Relaxed crystal structures

CaMg2Bi2 (P-3m1), relaxed in r2SCAN+rVV10:
{"group": "P-3m1", "cell": {"a": 4.735, "c": 7.652}, "sites": [["Ca", "1a", 0, 0, 0], ["Mg", "2d", "1/3", "2/3", 0.3715], ["Bi", "2d", "1/3", "2/3", 0.7591]]}

LiCaBi (Pnma), relaxed in r2SCAN+rVV10:
{"group": "Pnma", "cell": {"a": 7.751, "b": 4.7, "c": 8.437}, "sites": [["Ca", "4c", 0.0103, 0.25, 0.7029], ["Li", "4c", 0.1517, 0.25, 0.0723], ["Bi", "4c", 0.2681, 0.25, 0.4005]]}

KCaBi (P4/nmm), relaxed in r2SCAN+rVV10:
{"group": "P4/nmm", "origin": 2, "cell": {"a": 5.356, "c": 8.37}, "sites": [["Ca", "2a", 0.75, 0.25, 0], ["K", "2c", 0.25, 0.25, 0.635], ["Bi", "2c", 0.25, 0.25, 0.2098]]}

Na4CaBi2 (R-3m), relaxed in r2SCAN+rVV10:
{"group": "R-3m", "cell": {"a": 5.277, "c": 25.767}, "sites": [["Ca", "3a", 0, 0, 0], ["Bi", "6c", 0, 0, 0.2618], ["Na", "6c", 0, 0, 0.3985], ["Na", "6c", 0, 0, 0.1362]]}

K4CaBi2 (R-3m), relaxed in r2SCAN+rVV10:
{"group": "R-3m", "cell": {"a": 5.819, "c": 28.393}, "sites": [["Ca", "3a", 0, 0, 0], ["Bi", "6c", 0, 0, 0.266], ["K", "6c", 0, 0, 0.3924], ["K", "6c", 0, 0, 0.1345]]}

Li2CaBi2 (I4/mmm), relaxed in r2SCAN+rVV10:
{"group": "I4/mmm", "cell": {"a": 4.557, "c": 12.371}, "sites": [["Ca", "2a", 0, 0, 0], ["Li", "4d", 0, 0.5, 0.25], ["Bi", "4e", 0, 0, 0.3791]]}

BaCaMg4Bi4 (P2/m), relaxed in r2SCAN+rVV10:
{"group": "P2/m", "cell": {"a": 8.308, "b": 4.804, "c": 7.979, "beta": 89.73}, "sites": [["Ca", "1a", 0, 0, 0], ["Ba", "1e", 0.5, 0.5, 0], ["Bi", "2m", 0.326, 0, 0.2636], ["Bi", "2n", 0.8445, 0.5, 0.2442], ["Mg", "2m", 0.3302, 0, 0.6331], ["Mg", "2n", 0.8337, 0.5, 0.616]]}

CaMg2Bi2 (P63/mmc), relaxed in r2SCAN+rVV10:
{"group": "P6_3/mmc", "cell": {"a": 4.695, "c": 15.88}, "sites": [["Ca", "2b", 0, 0, 0.25], ["Bi", "4f", "1/3", "2/3", 0.1261], ["Mg", "4f", "1/3", "2/3", 0.9384]]}

CaAuBi (F-43m), relaxed in r2SCAN+rVV10:
{"group": "F-43m", "cell": {"a": 6.866}, "sites": [["Ca", "4a", 0, 0, 0], ["Bi", "4b", 0.5, 0.5, 0.5], ["Au", "4c", 0.25, 0.25, 0.25]]}

KCaMg3Bi3 (P-6), relaxed in r2SCAN+rVV10:
{"group": "P-6", "cell": {"a": 8.305, "c": 4.85}, "sites": [["Ca", "1a", 0, 0, 0], ["K", "1c", "1/3", "2/3", 0], ["Bi", "3k", 0.2902, -0.0243, 0.5], ["Mg", "3k", 0.6548, 0.0371, 0.5]]}
